Relaxed structures from a DFT study of CHCCHC adsorbed on Ru(0001) precovered with 3.9 O per nm²

They can include metastable forms and reference structures, such as a clean host or a free molecule. Learned potentials proposed many of the starting structures, and made any amorphous part.

A slab (C4H2O4Ru64), relaxed in rev-vdW-DF2 with the first 32 atoms held:
74
Lattice="10.8425 0 0 -5.4212 9.3898 0 0 0 22.5" pbc="T T F"
Ru 0 1.565 6
Ru 2.711 1.565 6
Ru 5.421 1.565 6
Ru 8.132 1.565 6
Ru -1.355 3.912 6
Ru 1.355 3.912 6
Ru 4.066 3.912 6
Ru 6.777 3.912 6
Ru -2.711 6.26 6
Ru 0 6.26 6
Ru 2.711 6.26 6
Ru 5.421 6.26 6
Ru -4.066 8.607 6
Ru -1.355 8.607 6
Ru 1.355 8.607 6
Ru 4.066 8.607 6
Ru 1.355 0.783 8.138
Ru 4.066 0.783 8.138
Ru 6.777 0.783 8.138
Ru 9.487 0.783 8.138
Ru 0 3.13 8.138
Ru 2.711 3.13 8.138
Ru 5.421 3.13 8.138
Ru 8.132 3.13 8.138
Ru -1.355 5.477 8.138
Ru 1.355 5.477 8.138
Ru 4.066 5.477 8.138
Ru 6.777 5.477 8.138
Ru -2.711 7.825 8.138
Ru 0 7.825 8.138
Ru 2.711 7.825 8.138
Ru 5.421 7.825 8.138
Ru 2.743 1.561 10.25
Ru 0.009 6.258 10.241
Ru 4.066 8.592 10.22
Ru -0.026 1.56 10.268
Ru 5.399 1.575 10.291
Ru 8.16 1.559 10.305
Ru -1.367 3.909 10.254
Ru 1.371 3.923 10.282
Ru 4.087 3.89 10.258
Ru 6.791 3.908 10.255
Ru -2.718 6.258 10.303
Ru 2.692 6.269 10.281
Ru 5.447 6.266 10.292
Ru -4.071 8.595 10.291
Ru -1.338 8.615 10.255
Ru 1.352 8.586 10.29
Ru 6.745 0.761 12.317
Ru 4.019 5.452 12.307
Ru 1.347 0.778 12.366
Ru -0.022 3.101 12.404
Ru 5.4 3.114 12.377
Ru 8.182 3.116 12.371
Ru 2.739 3.231 12.368
Ru -1.34 5.445 12.352
Ru 1.424 5.447 12.392
Ru 6.789 5.571 12.4
Ru -2.788 7.784 12.396
Ru 0.041 7.847 12.446
Ru 2.683 7.811 12.367
Ru 5.489 7.767 12.402
Ru 4.117 0.813 12.49
Ru 9.435 0.84 12.461
C 2.748 1.71 13.637
O 6.784 3.943 13.558
O 0.038 6.171 13.603
O -1.433 8.54 13.642
O 4.072 8.516 13.579
C 0.428 1.857 14.034
C -0.933 2.036 14.104
C 1.663 1.339 14.5
H 9.331 2.357 14.974
H 1.741 0.616 15.319

A slab (C4H2O4Ru64), relaxed in rev-vdW-DF2 with the first 32 atoms held:
74
Lattice="10.8425 0 0 -5.4212 9.3898 0 0 0 22.5" pbc="T T F"
Ru 0 1.565 6
Ru 2.711 1.565 6
Ru 5.421 1.565 6
Ru 8.132 1.565 6
Ru -1.355 3.912 6
Ru 1.355 3.912 6
Ru 4.066 3.912 6
Ru 6.777 3.912 6
Ru -2.711 6.26 6
Ru 0 6.26 6
Ru 2.711 6.26 6
Ru 5.421 6.26 6
Ru -4.066 8.607 6
Ru -1.355 8.607 6
Ru 1.355 8.607 6
Ru 4.066 8.607 6
Ru 1.355 0.783 8.138
Ru 4.066 0.783 8.138
Ru 6.777 0.783 8.138
Ru 9.487 0.783 8.138
Ru 0 3.13 8.138
Ru 2.711 3.13 8.138
Ru 5.421 3.13 8.138
Ru 8.132 3.13 8.138
Ru -1.355 5.477 8.138
Ru 1.355 5.477 8.138
Ru 4.066 5.477 8.138
Ru 6.777 5.477 8.138
Ru -2.711 7.825 8.138
Ru 0 7.825 8.138
Ru 2.711 7.825 8.138
Ru 5.421 7.825 8.138
Ru 6.785 3.919 10.248
Ru 2.696 6.24 10.221
Ru -1.349 8.599 10.242
Ru 0.001 1.585 10.267
Ru 2.736 1.555 10.276
Ru 5.429 1.578 10.297
Ru 8.14 1.586 10.25
Ru -1.351 3.883 10.286
Ru 1.349 3.914 10.256
Ru 4.077 3.896 10.302
Ru 5.44 6.247 10.28
Ru -2.729 6.287 10.295
Ru 0.032 6.257 10.284
Ru -4.035 8.602 10.252
Ru 1.373 8.58 10.29
Ru 4.053 8.604 10.276
Ru 6.822 0.758 12.312
Ru -1.338 5.494 12.301
Ru 1.353 0.823 12.354
Ru 9.482 0.837 12.426
Ru 4.113 0.862 12.399
Ru 2.783 3.046 12.397
Ru -0.082 3.084 12.395
Ru 5.34 3.106 12.4
Ru 8.208 3.118 12.392
Ru 1.32 5.528 12.439
Ru 4.074 5.487 12.363
Ru 6.765 5.519 12.381
Ru 0.018 7.809 12.368
Ru 5.43 7.793 12.366
Ru -2.72 7.787 12.512
Ru 2.655 7.857 12.451
O 1.341 3.81 13.548
O 6.777 3.899 13.552
O 2.776 6.22 13.647
O -1.23 8.643 13.618
C -4.104 8.699 13.658
C 4.413 8.945 14.003
C 3.046 9.147 14.055
C 5.617 8.377 14.499
H 7.885 0.043 14.937
H 5.648 7.665 15.331

A slab (C4H2O4Ru64), relaxed in rev-vdW-DF2 with the first 32 atoms held:
74
Lattice="10.8425 0 0 -5.4212 9.3898 0 0 0 22.5" pbc="T T F"
Ru 0 1.565 6
Ru 2.711 1.565 6
Ru 5.421 1.565 6
Ru 8.132 1.565 6
Ru -1.355 3.912 6
Ru 1.355 3.912 6
Ru 4.066 3.912 6
Ru 6.777 3.912 6
Ru -2.711 6.26 6
Ru 0 6.26 6
Ru 2.711 6.26 6
Ru 5.421 6.26 6
Ru -4.066 8.607 6
Ru -1.355 8.607 6
Ru 1.355 8.607 6
Ru 4.066 8.607 6
Ru 1.355 0.783 8.138
Ru 4.066 0.783 8.138
Ru 6.777 0.783 8.138
Ru 9.487 0.783 8.138
Ru 0 3.13 8.138
Ru 2.711 3.13 8.138
Ru 5.421 3.13 8.138
Ru 8.132 3.13 8.138
Ru -1.355 5.477 8.138
Ru 1.355 5.477 8.138
Ru 4.066 5.477 8.138
Ru 6.777 5.477 8.138
Ru -2.711 7.825 8.138
Ru 0 7.825 8.138
Ru 2.711 7.825 8.138
Ru 5.421 7.825 8.138
Ru -1.359 3.906 10.246
Ru -1.348 8.613 10.243
Ru 4.074 8.592 10.233
Ru -0.025 1.571 10.263
Ru 2.741 1.56 10.253
Ru 5.398 1.559 10.289
Ru 8.165 1.56 10.302
Ru 1.367 3.919 10.266
Ru 4.082 3.895 10.274
Ru 6.791 3.918 10.271
Ru -2.726 6.26 10.299
Ru 0.014 6.261 10.271
Ru 2.705 6.262 10.276
Ru 5.448 6.264 10.258
Ru -4.073 8.591 10.304
Ru 1.351 8.592 10.279
Ru 6.755 0.774 12.308
Ru -1.325 5.464 12.306
Ru 1.377 5.495 12.332
Ru 1.338 0.778 12.375
Ru 9.452 0.853 12.443
Ru 5.408 3.082 12.37
Ru 8.185 3.1 12.372
Ru -0.02 3.153 12.418
Ru 2.734 3.221 12.368
Ru 4.004 5.438 12.39
Ru -2.744 7.782 12.378
Ru 0.056 7.776 12.39
Ru 2.614 7.799 12.377
Ru 5.451 7.808 12.442
Ru 4.102 0.814 12.488
Ru 6.802 5.524 12.452
C 2.739 1.702 13.649
O 6.803 3.833 13.584
O -1.344 8.486 13.61
O 3.969 8.585 13.578
O 5.332 6.197 13.656
C 0.415 1.888 14.027
C -0.95 2.066 14.093
C 1.64 1.354 14.507
H 9.308 2.355 14.971
H 1.699 0.635 15.331

A slab (C4H2O4Ru64), relaxed in rev-vdW-DF2 with the first 32 atoms held:
74
Lattice="10.8425 0 0 -5.4212 9.3898 0 0 0 22.5" pbc="T T F"
Ru 0 1.565 6
Ru 2.711 1.565 6
Ru 5.421 1.565 6
Ru 8.132 1.565 6
Ru -1.355 3.912 6
Ru 1.355 3.912 6
Ru 4.066 3.912 6
Ru 6.777 3.912 6
Ru -2.711 6.26 6
Ru 0 6.26 6
Ru 2.711 6.26 6
Ru 5.421 6.26 6
Ru -4.066 8.607 6
Ru -1.355 8.607 6
Ru 1.355 8.607 6
Ru 4.066 8.607 6
Ru 1.355 0.783 8.138
Ru 4.066 0.783 8.138
Ru 6.777 0.783 8.138
Ru 9.487 0.783 8.138
Ru 0 3.13 8.138
Ru 2.711 3.13 8.138
Ru 5.421 3.13 8.138
Ru 8.132 3.13 8.138
Ru -1.355 5.477 8.138
Ru 1.355 5.477 8.138
Ru 4.066 5.477 8.138
Ru 6.777 5.477 8.138
Ru -2.711 7.825 8.138
Ru 0 7.825 8.138
Ru 2.711 7.825 8.138
Ru 5.421 7.825 8.138
Ru 6.791 3.918 10.247
Ru 2.697 6.242 10.242
Ru 0.021 6.262 10.248
Ru -0.004 1.574 10.272
Ru 2.736 1.568 10.276
Ru 5.427 1.582 10.29
Ru 8.136 1.585 10.258
Ru -1.355 3.891 10.299
Ru 1.363 3.91 10.254
Ru 4.07 3.892 10.295
Ru 5.438 6.245 10.27
Ru -2.728 6.286 10.302
Ru -4.052 8.6 10.262
Ru -1.342 8.601 10.254
Ru 1.357 8.589 10.285
Ru 4.066 8.608 10.26
Ru 6.799 0.752 12.311
Ru 4.024 5.506 12.297
Ru 1.34 0.831 12.365
Ru 9.468 0.827 12.433
Ru 4.099 0.866 12.387
Ru -0.062 3.068 12.393
Ru 2.799 3.068 12.399
Ru 5.346 3.104 12.398
Ru 8.22 3.119 12.397
Ru -1.377 5.483 12.367
Ru 1.376 5.529 12.43
Ru 6.787 5.516 12.378
Ru 0.039 7.818 12.419
Ru 2.68 7.85 12.37
Ru 5.39 7.76 12.377
Ru -2.758 7.823 12.498
O 1.385 3.817 13.55
O 6.778 3.899 13.549
O -1.29 8.699 13.611
O -0.066 6.215 13.656
C -4.148 8.701 13.658
C 4.365 8.902 13.997
C 2.988 9.036 14.046
C 5.581 8.364 14.503
H 2.395 9.336 14.916
H 5.629 7.661 15.341

A slab (C4H2O4Ru64), relaxed in rev-vdW-DF2 with the first 32 atoms held:
74
Lattice="10.8425 0 0 -5.4212 9.3898 0 0 0 22.5" pbc="T T F"
Ru 0 1.565 6
Ru 2.711 1.565 6
Ru 5.421 1.565 6
Ru 8.132 1.565 6
Ru -1.355 3.912 6
Ru 1.355 3.912 6
Ru 4.066 3.912 6
Ru 6.777 3.912 6
Ru -2.711 6.26 6
Ru 0 6.26 6
Ru 2.711 6.26 6
Ru 5.421 6.26 6
Ru -4.066 8.607 6
Ru -1.355 8.607 6
Ru 1.355 8.607 6
Ru 4.066 8.607 6
Ru 1.355 0.783 8.138
Ru 4.066 0.783 8.138
Ru 6.777 0.783 8.138
Ru 9.487 0.783 8.138
Ru 0 3.13 8.138
Ru 2.711 3.13 8.138
Ru 5.421 3.13 8.138
Ru 8.132 3.13 8.138
Ru -1.355 5.477 8.138
Ru 1.355 5.477 8.138
Ru 4.066 5.477 8.138
Ru 6.777 5.477 8.138
Ru -2.711 7.825 8.138
Ru 0 7.825 8.138
Ru 2.711 7.825 8.138
Ru 5.421 7.825 8.138
Ru 1.35 8.613 10.237
Ru 4.075 8.599 10.242
Ru 0.008 1.568 10.259
Ru 2.725 1.56 10.251
Ru 5.427 1.559 10.28
Ru 8.135 1.554 10.29
Ru -1.361 3.931 10.261
Ru 1.372 3.913 10.282
Ru 4.069 3.914 10.28
Ru 6.791 3.933 10.287
Ru -2.704 6.243 10.264
Ru 2.718 6.249 10.301
Ru -0.005 6.253 10.262
Ru 5.434 6.258 10.253
Ru -4.076 8.598 10.281
Ru -1.336 8.613 10.294
Ru 5.485 3.118 12.319
Ru 8.116 3.112 12.334
Ru 1.343 0.725 12.377
Ru 4.083 0.769 12.408
Ru 9.504 0.818 12.371
Ru 6.755 0.87 12.393
Ru -0.003 3.113 12.399
Ru 2.737 3.231 12.387
Ru 1.429 5.421 12.395
Ru -1.365 5.452 12.432
Ru 3.991 5.462 12.389
Ru 6.802 5.454 12.441
Ru -2.692 7.853 12.363
Ru 0.002 7.873 12.431
Ru 2.751 7.863 12.359
Ru 5.37 7.875 12.363
C 2.775 1.651 13.633
O 0.093 6.201 13.602
O 5.331 6.283 13.584
O 1.436 8.695 13.599
O -2.702 6.351 13.656
C 0.429 1.855 14.017
C -0.949 1.923 14.073
C 1.662 1.33 14.491
H 9.29 2.244 14.928
H 1.721 0.62 15.323
